Relaxed point defects in Ga2Se5 (Cc)

Each is one defect in a periodic cell, named by the atoms that it adds and removes. Nearby atoms may have rearranged, and its site needn't be the most stable one. Unless it was free, the lattice is the bulk crystal's, which may come from another functional.

One Ga vacancy (Ga19Se50, charge +1), loosely relaxed in r2SCAN+rVV10:
69
Lattice="-9.6222 -7.4488 -0.363 -9.6222 7.4488 -0.363 -0.1367 0 -12.3466" pbc="T T T"
Se -9.778 6.927 -11.676
Se -11.627 3.562 -11.556
Se -9.683 -4.063 -11.434
Se -13.533 -4.037 -11.375
Se -5.849 -3.791 -11.342
Se -15.379 -0.255 -11.344
Se -11.582 -0.381 -11.159
Se -7.746 3.615 -11.222
Se -7.849 -0.303 -10.995
Se -3.916 -0.192 -10.815
Ga -13.538 -1.798 -10.694
Ga -7.803 5.891 -10.592
Ga -9.707 -1.848 -10.5
Ga -11.709 5.703 -10.533
Ga -5.84 -1.62 -10.425
Se -13.231 2.813 -9.907
Se -10.867 -5.245 -9.712
Se -7.336 -4.592 -9.647
Se -9.427 2.912 -9.622
Se -5.559 2.846 -9.331
Ga -15.513 0.042 -8.883
Ga -11.709 -0.062 -8.688
Se -17.815 -0.892 -8.573
Ga -7.902 -0.043 -8.512
Ga -3.962 -0.09 -8.285
Se -13.702 -1.462 -8.223
Se -9.352 -6.03 -8.14
Se -9.84 -1.549 -8.058
Se -15.494 2.283 -8.149
Se -6.004 -1.464 -7.956
Se -11.823 2.186 -8.019
Se -2.103 -1.487 -7.828
Se -8.052 2.18 -7.745
Se -4.136 2.146 -7.512
Se -11.482 -3.56 -5.36
Se -7.709 -3.539 -5.285
Se -13.361 4.014 -5.281
Se -9.698 3.957 -5.294
Se -15.275 0.317 -5.164
Se -5.877 3.931 -5.11
Se -11.455 0.323 -4.989
Se -9.533 -7.201 -4.907
Se -7.629 0.284 -4.846
Se -3.776 0.252 -4.654
Ga -11.484 -5.751 -4.478
Ga -13.382 1.744 -4.525
Ga -7.612 -5.714 -4.387
Ga -9.535 1.764 -4.417
Ga -5.706 1.717 -4.281
Se -11.514 4.5 -3.845
Se -9.375 -2.902 -3.645
Se -13.132 -2.835 -3.646
Se -7.291 4.655 -3.317
Se -5.651 -2.745 -3.105
Ga -15.364 0.093 -2.672
Ga -9.599 -7.319 -2.465
Ga -11.526 0.057 -2.506
Ga -7.719 0.067 -2.37
Ga -3.865 0.068 -2.162
Se -13.465 1.51 -2.055
Se -11.571 -5.92 -2.002
Se -7.681 -5.894 -1.905
Se -15.364 -2.157 -1.94
Se -9.644 1.522 -1.919
Se -11.665 -2.202 -1.815
Se -5.82 1.501 -1.782
Se -7.823 -2.211 -1.708
Se -4.073 -2.158 -1.393
Se -9.594 5.537 -1.275

One Ga vacancy (Ga19Se50, charge +3), relaxed in r2SCAN+rVV10:
69
Lattice="-9.6222 -7.4488 -0.363 -9.6222 7.4488 -0.363 -0.1367 0 -12.3466" pbc="T T T"
Se -9.642 6.922 -11.562
Se -13.465 -3.91 -11.505
Se -9.732 -3.867 -11.544
Se -11.656 3.511 -11.464
Se -7.71 3.479 -11.386
Se -15.386 -0.218 -11.295
Se -5.994 -3.955 -11.164
Se -11.531 -0.251 -11.151
Se -7.68 -0.254 -10.993
Se -3.858 -0.24 -10.819
Ga -13.466 -1.668 -10.701
Ga -9.622 -1.712 -10.579
Ga -11.602 5.73 -10.649
Ga -7.67 5.717 -10.633
Ga -5.789 -1.714 -10.41
Se -11.561 -4.409 -10.145
Se -9.393 2.875 -9.764
Se -13.153 2.911 -9.663
Se -7.452 -4.559 -9.387
Se -5.772 2.814 -9.24
Ga -15.435 0.02 -8.834
Ga -11.599 -0.021 -8.671
Se -9.674 -7.218 -8.454
Ga -7.776 -0.078 -8.527
Ga -3.962 0.056 -8.364
Se -13.591 -1.456 -8.228
Se -7.949 6.054 -8.152
Se -9.727 -1.506 -8.09
Se -15.647 2.193 -7.966
Se -5.84 -1.467 -7.915
Se -11.648 2.216 -7.917
Se -7.864 2.223 -7.851
Se -1.867 -1.347 -7.817
Se -4.14 2.26 -7.547
Se -13.383 3.972 -5.368
Se -11.493 -3.533 -5.322
Se -9.646 3.95 -5.321
Se -7.756 -3.537 -5.25
Se -15.316 0.276 -5.128
Se -11.467 0.325 -4.999
Se -5.897 3.979 -5.038
Se -9.564 -7.212 -4.876
Se -7.637 0.304 -4.85
Se -3.794 0.275 -4.662
Ga -13.417 1.735 -4.545
Ga -11.503 -5.741 -4.447
Ga -7.641 -5.723 -4.366
Ga -9.563 1.775 -4.41
Ga -5.72 1.74 -4.257
Se -11.525 4.475 -3.967
Se -9.423 -2.888 -3.645
Se -13.122 -2.813 -3.617
Se -7.331 4.639 -3.25
Se -5.771 -2.707 -3.073
Ga -15.401 0.093 -2.642
Ga -11.549 0.08 -2.523
Ga -9.644 -7.327 -2.441
Ga -7.73 0.119 -2.382
Ga -3.885 0.04 -2.174
Se -13.495 1.529 -2.075
Se -7.72 -5.904 -1.88
Se -15.405 -2.158 -1.896
Se -9.669 1.549 -1.925
Se -11.645 -2.166 -1.807
Se -5.819 1.511 -1.776
Se -7.809 -2.172 -1.715
Se -1.988 1.522 -1.617
Se -4.118 -2.187 -1.406
Se -9.675 5.547 -1.198

One Ga vacancy (Ga19Se50, charge -1), relaxed in r2SCAN+rVV10:
69
Lattice="-9.6222 -7.4488 -0.363 -9.6222 7.4488 -0.363 -0.1367 0 -12.3466" pbc="T T T"
Se -9.709 7.295 -11.586
Se -11.543 3.715 -11.507
Se -9.697 -3.96 -11.355
Se -13.502 -3.918 -11.394
Se -15.357 -0.141 -11.354
Se -5.823 -3.742 -11.335
Se -11.555 -0.258 -11.151
Se -7.726 3.795 -11.201
Ga -17.508 -1.337 -10.994
Se -7.792 -0.228 -10.997
Se -3.877 -0.122 -10.865
Ga -13.531 -1.677 -10.719
Ga -11.484 5.944 -10.604
Ga -9.678 -1.734 -10.513
Ga -5.773 -1.567 -10.437
Se -13.145 2.948 -9.89
Se -7.317 -4.503 -9.611
Se -9.359 3.024 -9.606
Se -10.857 -5.038 -9.511
Se -5.52 2.944 -9.359
Ga -15.513 0.13 -8.886
Ga -11.69 0.037 -8.678
Se -17.777 -0.786 -8.55
Ga -7.841 0.029 -8.519
Ga -3.896 -0.039 -8.342
Se -13.675 -1.375 -8.24
Se -9.803 -1.439 -8.062
Se -15.46 2.365 -8.131
Se -9.328 -5.831 -7.998
Se -5.953 -1.402 -7.97
Se -11.771 2.283 -7.985
Se -2.038 -1.394 -7.861
Se -7.962 2.251 -7.742
Se -4.093 2.191 -7.56
Se -13.563 3.859 -5.472
Se -11.587 -3.632 -5.308
Se -9.62 3.803 -5.329
Se -7.813 -3.621 -5.213
Se -15.372 0.218 -5.167
Se -5.809 3.817 -5.111
Se -11.511 0.191 -5.029
Se -9.585 -7.289 -4.791
Se -7.637 0.149 -4.849
Se -3.778 0.182 -4.665
Ga -13.441 1.668 -4.617
Ga -9.567 1.615 -4.461
Ga -11.48 -5.82 -4.429
Ga -7.706 -5.806 -4.328
Ga -5.724 1.612 -4.276
Se -13.212 -2.943 -3.622
Se -11.187 4.49 -3.629
Se -9.374 -2.945 -3.476
Se -7.406 4.509 -3.416
Se -5.446 -2.927 -3.347
Ga -15.434 -0.022 -2.691
Ga -11.597 -0.049 -2.549
Ga -7.752 -0.078 -2.365
Ga -3.888 -0.048 -2.187
Se -17.337 1.465 -2.219
Ga -9.658 7.431 -2.201
Se -13.524 1.425 -2.136
Se -9.692 1.394 -1.979
Se -15.574 -2.25 -1.938
Se -11.778 -2.256 -1.758
Se -5.86 1.383 -1.789
Se -9.823 5.121 -1.764
Se -7.922 -2.298 -1.608
Se -2.019 1.436 -1.594
Se -4.011 -2.292 -1.495

One Ga vacancy (Ga19Se50, charge -3), loosely relaxed in r2SCAN+rVV10:
69
Lattice="-9.6222 -7.4488 -0.363 -9.6222 7.4488 -0.363 -0.1367 0 -12.3466" pbc="T T T"
Se -13.615 -3.87 -11.58
Se -11.715 3.684 -11.432
Se -9.654 7.201 -11.426
Se -9.723 -3.913 -11.302
Se -15.449 -0.217 -11.294
Se -7.842 3.655 -11.32
Se -5.972 -3.931 -11.183
Se -11.595 -0.244 -11.188
Se -7.727 -0.258 -11.025
Se -3.919 -0.256 -10.87
Ga -13.568 -1.675 -10.727
Ga -9.681 -1.684 -10.566
Ga -11.471 5.915 -10.526
Ga -5.803 -1.734 -10.4
Ga -7.903 5.901 -10.419
Se -13.354 2.923 -9.83
Se -9.448 2.936 -9.665
Se -11.309 -4.571 -9.555
Se -5.61 2.924 -9.539
Se -7.684 -4.562 -9.309
Ga -15.645 -0.074 -8.786
Ga -11.699 0.063 -8.707
Ga -7.823 0.04 -8.556
Ga -3.918 -0.041 -8.371
Se -13.597 -1.415 -8.263
Se -9.79 -1.368 -8.106
Se -15.667 2.18 -8.019
Se -7.892 6.017 -8.039
Se -5.971 -1.412 -7.941
Se -11.824 2.273 -7.946
Se -2.056 -1.343 -7.796
Se -7.949 2.266 -7.819
Se -9.868 -5.156 -7.746
Se -4.171 2.212 -7.669
Se -11.416 -3.657 -5.516
Se -13.513 3.842 -5.476
Se -9.591 3.855 -5.334
Se -7.666 -3.617 -5.209
Se -15.284 0.178 -5.117
Se -5.783 3.866 -5.137
Se -11.431 0.219 -5.018
Se -9.498 -7.289 -4.874
Se -7.568 0.207 -4.867
Se -3.723 0.221 -4.714
Ga -13.38 1.666 -4.601
Ga -11.395 -5.791 -4.54
Ga -9.506 1.674 -4.478
Ga -7.609 -5.819 -4.368
Ga -5.649 1.677 -4.302
Se -13.03 -2.914 -3.713
Se -11.14 4.526 -3.61
Se -9.245 -2.918 -3.522
Se -5.398 -2.91 -3.354
Se -7.325 4.548 -3.388
Ga -19.225 -0.005 -2.704
Ga -15.37 -0.024 -2.638
Ga -11.515 -0.022 -2.547
Ga -7.669 -0.025 -2.392
Ga -3.806 -0.018 -2.236
Se -17.301 1.459 -2.241
Se -13.457 1.44 -2.111
Se -9.615 1.442 -1.988
Se -15.552 -2.245 -1.893
Se -11.678 -2.249 -1.818
Se -5.772 1.429 -1.819
Se -1.935 1.475 -1.681
Se -9.823 5.195 -1.707
Se -7.851 -2.239 -1.629
Se -3.986 -2.238 -1.493

One Ga vacancy (Ga19Se50, charge +2, atomic moments summing to 0.6 μB), loosely relaxed in r2SCAN+rVV10:
69
Lattice="-9.6222 -7.4488 -0.363 -9.6222 7.4488 -0.363 -0.1367 0 -12.3466" pbc="T T T"
Se -9.606 6.948 -11.58
Se -13.51 -3.929 -11.451
Se -11.676 3.553 -11.507
Se -9.76 -4.002 -11.45
Se -15.353 -0.256 -11.268
Se -7.683 3.532 -11.347
Se -5.999 -3.994 -11.18
Se -11.519 -0.303 -11.132
Se -7.737 -0.336 -11.008
Se -3.922 -0.244 -10.898
Ga -11.601 5.775 -10.737
Ga -13.465 -1.691 -10.641
Ga -9.652 -1.806 -10.537
Ga -7.677 5.738 -10.481
Ga -5.811 -1.751 -10.439
Se -11.478 -4.683 -9.946
Se -13.157 2.892 -9.716
Se -9.35 2.87 -9.704
Se -7.407 -4.591 -9.352
Se -5.664 2.856 -9.372
Se -9.891 -6.771 -8.855
Ga -15.485 -0.075 -8.776
Ga -11.597 -0.035 -8.651
Se -17.517 -1.354 -8.459
Ga -7.796 -0.075 -8.536
Ga -4.021 0.073 -8.438
Se -13.55 -1.469 -8.177
Se -9.729 -1.529 -8.067
Se -15.546 2.166 -7.986
Se -5.849 -1.474 -7.947
Se -1.838 -1.074 -7.947
Se -11.669 2.215 -7.932
Se -7.906 2.194 -7.839
Se -4.119 2.249 -7.57
Se -11.512 -3.535 -5.347
Se -7.735 -3.53 -5.27
Se -13.35 3.999 -5.294
Se -9.67 3.987 -5.252
Se -15.296 0.303 -5.122
Se -5.885 3.975 -5.06
Se -11.465 0.336 -4.959
Se -9.558 -7.184 -4.935
Se -7.655 0.326 -4.845
Se -3.807 0.285 -4.674
Ga -11.501 -5.734 -4.473
Ga -13.407 1.741 -4.498
Ga -7.64 -5.716 -4.385
Ga -9.564 1.796 -4.373
Ga -5.732 1.753 -4.25
Se -11.524 4.499 -3.814
Se -9.414 -2.888 -3.648
Se -13.154 -2.807 -3.628
Se -7.322 4.665 -3.268
Se -5.735 -2.728 -3.127
Ga -15.398 0.098 -2.633
Ga -9.634 -7.356 -2.478
Ga -11.554 0.071 -2.481
Ga -7.737 0.086 -2.373
Ga -3.897 0.041 -2.186
Se -13.496 1.527 -2.027
Se -7.728 -5.905 -1.905
Se -15.384 -2.151 -1.9
Se -9.664 1.524 -1.888
Se -11.66 -2.188 -1.802
Se -5.831 1.5 -1.769
Se -7.826 -2.199 -1.718
Se -1.983 1.497 -1.641
Se -4.141 -2.184 -1.398
Se -9.594 5.531 -1.248

One Ga vacancy (Ga19Se50, charge -2, atomic moments summing to 0.6 μB), loosely relaxed in r2SCAN+rVV10:
69
Lattice="-9.6222 -7.4488 -0.363 -9.6222 7.4488 -0.363 -0.1367 0 -12.3466" pbc="T T T"
Se -13.59 -3.838 -11.557
Se -9.662 7.272 -11.493
Se -9.699 -3.866 -11.379
Se -11.67 3.714 -11.449
Se -15.423 -0.171 -11.322
Se -7.815 3.707 -11.309
Se -5.904 -3.855 -11.224
Se -11.57 -0.197 -11.188
Se -7.721 -0.206 -11.028
Se -3.903 -0.191 -10.878
Ga -13.546 -1.63 -10.748
Ga -9.659 -1.64 -10.58
Ga -11.468 5.957 -10.577
Ga -7.886 5.968 -10.481
Ga -5.788 -1.66 -10.418
Se -13.288 2.98 -9.827
Se -9.412 2.962 -9.661
Se -11.2 -4.609 -9.6
Se -7.558 -4.62 -9.463
Se -5.566 2.953 -9.513
Ga -15.597 -0.051 -8.811
Ga -11.685 0.083 -8.705
Se -17.544 -1.312 -8.454
Ga -7.801 0.062 -8.548
Ga -3.916 -0.025 -8.37
Se -13.583 -1.404 -8.269
Se -9.771 -1.367 -8.116
Se -15.644 2.215 -8.064
Se -9.753 -5.414 -7.989
Se -5.949 -1.406 -7.951
Se -11.8 2.297 -7.95
Se -2.01 -1.286 -7.832
Se -7.935 2.288 -7.812
Se -4.131 2.23 -7.658
Se -13.534 3.832 -5.488
Se -11.544 -3.654 -5.324
Se -9.587 3.812 -5.34
Se -7.771 -3.651 -5.204
Se -15.33 0.183 -5.124
Se -5.78 3.829 -5.135
Se -11.471 0.183 -5.026
Se -7.592 0.166 -4.866
Se -9.539 -7.308 -4.757
Se -3.732 0.191 -4.675
Ga -13.41 1.653 -4.613
Ga -9.532 1.624 -4.48
Ga -11.418 -5.833 -4.424
Ga -7.665 -5.834 -4.316
Ga -5.671 1.632 -4.293
Se -13.144 -2.941 -3.638
Se -11.134 4.508 -3.628
Se -9.296 -2.933 -3.474
Se -5.405 -2.918 -3.369
Se -7.356 4.523 -3.428
Ga -15.389 -0.029 -2.646
Ga -11.548 -0.043 -2.552
Ga -7.699 -0.058 -2.388
Ga -3.844 -0.047 -2.198
Se -17.292 1.465 -2.192
Se -13.476 1.429 -2.125
Ga -9.615 7.419 -2.102
Se -9.643 1.405 -1.995
Se -15.556 -2.267 -1.929
Se -11.736 -2.25 -1.768
Se -5.808 1.402 -1.81
Se -9.806 5.091 -1.734
Se -7.868 -2.267 -1.611
Se -1.981 1.434 -1.578
Se -3.998 -2.286 -1.503

One Se vacancy (Ga20Se49, charge +2), loosely relaxed in r2SCAN+rVV10:
69
Lattice="-9.6222 -7.4488 -0.363 -9.6222 7.4488 -0.363 -0.1367 0 -12.3466" pbc="T T T"
Se -13.504 -3.793 -11.711
Se -11.717 3.585 -11.645
Se -9.609 -3.903 -11.471
Se -5.787 -3.914 -11.235
Se -15.363 -0.274 -11.195
Se -11.489 -0.229 -11.197
Se -7.655 -0.208 -11.047
Se -9.508 7.008 -11.021
Se -3.795 -0.236 -10.914
Ga -13.386 -1.67 -10.688
Ga -9.569 -1.689 -10.635
Ga -11.583 5.709 -10.632
Ga -17.218 -1.623 -10.507
Ga -5.751 -1.649 -10.467
Se -13.381 2.956 -10.055
Se -11.208 -4.599 -9.809
Se -5.533 2.905 -9.81
Se -7.444 -4.595 -9.49
Se -9.587 2.722 -9.396
Ga -15.39 0.017 -8.673
Ga -11.545 0.01 -8.73
Ga -7.74 -0.018 -8.553
Ga -9.715 7.4 -8.521
Ga -3.965 0.071 -8.445
Se -13.472 -1.422 -8.194
Se -17.381 -1.424 -8.119
Se -9.689 -1.449 -8.14
Se -11.521 2.314 -8.068
Se -5.846 -1.451 -7.986
Se -15.58 2.27 -8.03
Se -9.828 -5.224 -7.91
Se -2.093 -1.411 -7.793
Se -7.917 2.224 -7.785
Se -4.312 2.347 -7.811
Se -13.491 3.876 -5.408
Se -11.628 -3.527 -5.32
Se -7.77 -3.566 -5.21
Se -9.668 3.899 -5.232
Se -15.356 0.239 -5.116
Se -5.832 3.938 -5.068
Se -11.516 0.249 -5.009
Se -9.59 -7.196 -4.925
Se -7.653 0.239 -4.868
Se -3.814 0.289 -4.767
Ga -11.519 -5.731 -4.494
Ga -13.446 1.695 -4.525
Ga -9.591 1.684 -4.427
Ga -7.67 -5.753 -4.335
Ga -5.759 1.716 -4.282
Se -13.22 -2.89 -3.591
Se -9.36 -2.9 -3.506
Se -11.281 4.549 -3.539
Se -5.524 -2.897 -3.366
Se -7.451 4.57 -3.367
Ga -15.46 -0.032 -2.632
Ga -11.595 -0.017 -2.529
Ga -7.739 -0.022 -2.398
Ga -3.91 -0.007 -2.28
Se -17.405 1.43 -2.226
Ga -0.061 -0.016 -2.086
Se -13.547 1.418 -2.058
Se -9.686 1.418 -1.954
Se -15.622 -2.251 -1.863
Se -11.699 -2.247 -1.778
Se -5.849 1.437 -1.814
Se -7.849 -2.261 -1.668
Se -2.012 1.426 -1.662
Se -9.814 5.209 -1.689
Se -4.06 -2.234 -1.528

One Se vacancy (Ga20Se49, charge -2), loosely relaxed in r2SCAN+rVV10:
69
Lattice="-9.6222 -7.4488 -0.363 -9.6222 7.4488 -0.363 -0.1367 0 -12.3466" pbc="T T T"
Se -13.55 -3.83 -11.613
Se -11.76 3.494 -11.497
Se -9.747 -3.944 -11.401
Se -5.966 -3.893 -11.284
Se -15.534 -0.36 -11.245
Se -11.562 -0.256 -11.135
Se -7.764 -0.263 -11.004
Se -9.447 6.812 -11.011
Se -3.86 -0.272 -10.884
Ga -13.552 -1.645 -10.731
Se -6.254 3.231 -10.749
Ga -9.684 -1.789 -10.571
Ga -11.582 5.67 -10.648
Ga -5.827 -1.702 -10.445
Ga -7.654 5.096 -10.117
Se -7.673 -4.549 -9.684
Se -13.309 2.833 -9.724
Se -9.152 3.074 -9.67
Se -11.712 -4.711 -9.429
Ga -15.525 0.043 -8.831
Ga -11.661 -0.002 -8.659
Ga -9.665 7.331 -8.602
Ga -7.836 0.055 -8.545
Ga -3.975 0.031 -8.404
Se -13.619 -1.425 -8.237
Se -17.381 -1.43 -8.143
Se -9.753 -1.444 -8.085
Se -15.709 2.245 -8.079
Se -5.934 -1.421 -7.966
Se -11.86 2.209 -7.901
Se -9.894 -5.342 -7.846
Se -2.09 -1.463 -7.825
Se -4.063 2.219 -7.667
Se -8.008 2.262 -7.732
Se -13.47 3.929 -5.401
Se -11.522 -3.548 -5.335
Se -9.647 3.944 -5.269
Se -7.693 -3.558 -5.21
Se -15.27 0.257 -5.128
Se -5.728 3.924 -5.132
Se -11.418 0.284 -4.999
Se -9.505 -7.216 -4.875
Se -7.571 0.294 -4.884
Se -3.722 0.236 -4.695
Ga -13.367 1.727 -4.59
Ga -11.435 -5.75 -4.499
Ga -9.504 1.748 -4.458
Ga -7.589 -5.747 -4.348
Ga -5.631 1.722 -4.301
Se -13.067 -2.831 -3.607
Se -9.248 -2.838 -3.494
Se -11.184 4.603 -3.523
Se -7.287 4.604 -3.414
Se -5.428 -2.848 -3.326
Ga -19.208 0.017 -2.765
Ga -15.349 0.018 -2.651
Ga -11.493 0.067 -2.519
Ga -7.654 0.053 -2.399
Ga -3.822 0.01 -2.226
Se -17.303 1.474 -2.222
Se -13.458 1.493 -2.092
Se -9.589 1.518 -1.965
Se -15.528 -2.202 -1.893
Se -11.631 -2.155 -1.775
Se -5.752 1.497 -1.822
Se -9.755 5.239 -1.656
Se -7.825 -2.157 -1.637
Se -1.92 1.468 -1.644
Se -4.015 -2.199 -1.45

One Se vacancy (Ga20Se49, charge -4), relaxed in r2SCAN+rVV10:
69
Lattice="-9.6222 -7.4488 -0.363 -9.6222 7.4488 -0.363 -0.1367 0 -12.3466" pbc="T T T"
Se -13.46 -3.732 -11.683
Se -11.596 3.564 -11.506
Se -9.57 -3.901 -11.426
Se -5.752 -3.831 -11.279
Se -15.369 -0.291 -11.285
Se -11.383 -0.206 -11.14
Se -9.312 6.847 -11.079
Se -7.623 -0.229 -11.034
Ga -7.689 4.685 -11
Se -3.729 -0.203 -10.861
Ga -13.414 -1.559 -10.773
Ga -11.441 5.751 -10.658
Ga -9.528 -1.747 -10.565
Ga -5.69 -1.644 -10.433
Se -5.824 3.31 -10.076
Se -9.346 3.128 -9.939
Se -7.488 -4.542 -9.664
Se -13.262 2.825 -9.69
Se -11.421 -4.679 -9.507
Ga -15.524 -0.116 -8.88
Ga -11.557 0 -8.671
Ga -9.429 7.228 -8.663
Ga -7.714 0.197 -8.6
Ga -3.784 0.092 -8.374
Se -13.487 -1.461 -8.288
Se -15.509 2.159 -8.158
Se -11.565 5.992 -8.202
Se -9.591 -1.37 -8.087
Se -9.637 -5.402 -7.98
Se -17.304 -1.428 -7.994
Se -5.812 -1.294 -7.967
Se -11.753 2.199 -7.908
Se -7.878 2.415 -7.926
Se -3.732 2.256 -7.559
Se -11.341 -3.588 -5.501
Se -13.601 3.842 -5.381
Se -9.746 4.016 -5.265
Se -7.628 -3.683 -5.179
Se -15.354 0.159 -5.152
Se -11.5 0.347 -4.965
Se -9.616 -7.199 -4.873
Se -7.644 0.396 -4.876
Se -5.945 4.078 -4.859
Se -3.877 0.345 -4.677
Ga -11.529 -5.702 -4.529
Ga -13.546 1.672 -4.507
Ga -9.602 1.821 -4.445
Ga -7.622 -5.857 -4.236
Ga -5.767 1.857 -4.179
Se -9.654 -3.012 -3.856
Se -11.601 4.564 -3.669
Se -13.53 -2.435 -3.371
Se -5.817 -2.816 -3.202
Se -7.853 4.554 -3.155
Ga -15.148 -0.602 -2.68
Ga -11.536 0.13 -2.497
Ga -9.696 -7.402 -2.412
Ga -7.738 0.007 -2.403
Ga -3.921 0.037 -2.221
Se -17.297 1.227 -2.194
Se -13.622 1.321 -2.038
Se -9.632 1.556 -1.955
Se -11.641 -2.104 -1.844
Se -5.863 1.461 -1.727
Se -2.034 1.526 -1.668
Se -10.039 5.261 -1.721
Se -7.794 -2.169 -1.628
Se -4.045 -2.182 -1.475
Se -6.579 4.948 -1.009

One Se vacancy (Ga20Se49, charge +1, atomic moments summing to 0.6 μB), relaxed in r2SCAN+rVV10:
69
Lattice="-9.6222 -7.4488 -0.363 -9.6222 7.4488 -0.363 -0.1367 0 -12.3466" pbc="T T T"
Se -13.499 -3.812 -11.655
Se -11.694 3.617 -11.607
Se -9.622 -3.899 -11.458
Se -5.783 -3.904 -11.221
Se -15.537 -0.475 -11.191
Se -11.51 -0.224 -11.226
Se -7.663 -0.202 -11.065
Se -9.455 6.957 -11.006
Se -3.814 -0.211 -10.911
Ga -13.448 -1.637 -10.709
Ga -11.547 5.774 -10.658
Ga -9.59 -1.679 -10.644
Ga -5.753 -1.645 -10.463
Ga -7.731 5.28 -10.091
Se -13.331 2.959 -9.988
Se -11.209 -4.592 -9.781
Se -5.509 2.92 -9.711
Se -7.439 -4.586 -9.492
Se -9.407 2.948 -9.514
Ga -15.487 -0.029 -8.764
Ga -11.546 0.065 -8.764
Ga -7.753 0.03 -8.585
Ga -9.643 7.385 -8.578
Ga -3.931 0.071 -8.437
Se -13.47 -1.354 -8.216
Se -9.695 -1.414 -8.157
Se -17.398 -1.409 -8.062
Se -15.572 2.225 -8.054
Se -11.491 2.362 -8.127
Se -5.862 -1.403 -7.986
Se -9.809 -5.246 -7.912
Se -2.068 -1.395 -7.81
Se -7.907 2.272 -7.794
Se -4.216 2.332 -7.756
Se -13.498 3.874 -5.41
Se -11.623 -3.533 -5.328
Se -7.765 -3.573 -5.209
Se -9.679 3.903 -5.237
Se -15.362 0.234 -5.107
Se -5.834 3.929 -5.087
Se -11.525 0.253 -5.008
Se -9.598 -7.197 -4.904
Se -7.658 0.254 -4.878
Se -3.811 0.282 -4.748
Ga -11.516 -5.729 -4.483
Ga -13.46 1.694 -4.526
Ga -9.605 1.691 -4.432
Ga -7.673 -5.759 -4.327
Ga -5.752 1.715 -4.285
Se -13.219 -2.889 -3.598
Se -9.356 -2.898 -3.509
Se -11.274 4.553 -3.529
Se -5.513 -2.889 -3.366
Se -7.439 4.568 -3.381
Ga -15.46 -0.03 -2.626
Ga -11.601 -0.007 -2.526
Ga -7.746 -0.011 -2.403
Ga -3.906 0.001 -2.265
Se -17.403 1.436 -2.213
Ga -0.062 -0.003 -2.067
Se -13.551 1.426 -2.053
Se -9.691 1.431 -1.957
Se -15.617 -2.257 -1.877
Se -11.714 -2.239 -1.782
Se -5.853 1.444 -1.815
Se -7.862 -2.245 -1.667
Se -9.815 5.217 -1.681
Se -2.015 1.443 -1.647
Se -4.064 -2.225 -1.518

One Se vacancy (Ga20Se49, charge -1, atomic moments summing to 0.7 μB), relaxed in r2SCAN+rVV10:
69
Lattice="-9.6222 -7.4488 -0.363 -9.6222 7.4488 -0.363 -0.1367 0 -12.3466" pbc="T T T"
Se -13.556 -3.787 -11.665
Se -11.752 3.552 -11.555
Se -9.778 -3.939 -11.403
Se -5.942 -3.889 -11.3
Se -15.571 -0.474 -11.233
Se -11.537 -0.228 -11.16
Se -7.741 -0.26 -11.074
Se -9.438 6.846 -11.017
Se -3.85 -0.244 -10.899
Ga -13.496 -1.625 -10.723
Ga -11.56 5.719 -10.658
Ga -9.657 -1.749 -10.588
Ga -5.796 -1.688 -10.47
Ga -7.576 5.054 -10.035
Se -5.778 3.099 -9.949
Se -13.263 2.856 -9.812
Se -9.17 3.169 -9.795
Se -11.462 -4.64 -9.619
Se -7.548 -4.572 -9.607
Ga -15.524 -0.003 -8.814
Ga -11.646 0.013 -8.672
Ga -7.805 0.083 -8.627
Ga -9.671 7.339 -8.631
Ga -3.945 0.067 -8.414
Se -13.582 -1.438 -8.245
Se -17.399 -1.408 -8.096
Se -9.718 -1.406 -8.111
Se -15.668 2.232 -8.106
Se -5.927 -1.38 -8.002
Se -11.818 2.234 -7.963
Se -9.884 -5.314 -7.887
Se -7.954 2.345 -7.906
Se -2.088 -1.456 -7.83
Se -4.027 2.233 -7.618
Se -13.494 3.907 -5.393
Se -11.565 -3.544 -5.333
Se -9.672 3.924 -5.267
Se -7.713 -3.561 -5.212
Se -15.312 0.249 -5.116
Se -5.778 3.911 -5.131
Se -11.469 0.265 -4.991
Se -9.545 -7.199 -4.879
Se -7.615 0.285 -4.895
Se -3.758 0.246 -4.68
Ga -13.408 1.713 -4.557
Ga -11.473 -5.738 -4.483
Ga -9.555 1.727 -4.441
Ga -7.623 -5.743 -4.33
Ga -5.682 1.714 -4.298
Se -13.122 -2.856 -3.61
Se -9.287 -2.861 -3.508
Se -11.221 4.588 -3.522
Se -7.358 4.58 -3.427
Se -5.45 -2.858 -3.324
Ga -15.407 -0.011 -2.638
Ga -11.544 0.037 -2.513
Ga -9.629 -7.428 -2.404
Ga -7.7 0.026 -2.409
Ga -3.859 0.019 -2.211
Se -17.342 1.465 -2.209
Se -13.508 1.452 -2.066
Se -9.637 1.484 -1.962
Se -15.582 -2.24 -1.902
Se -11.659 -2.197 -1.783
Se -5.814 1.477 -1.812
Se -9.777 5.236 -1.674
Se -7.861 -2.189 -1.648
Se -1.959 1.472 -1.629
Se -4.026 -2.205 -1.459
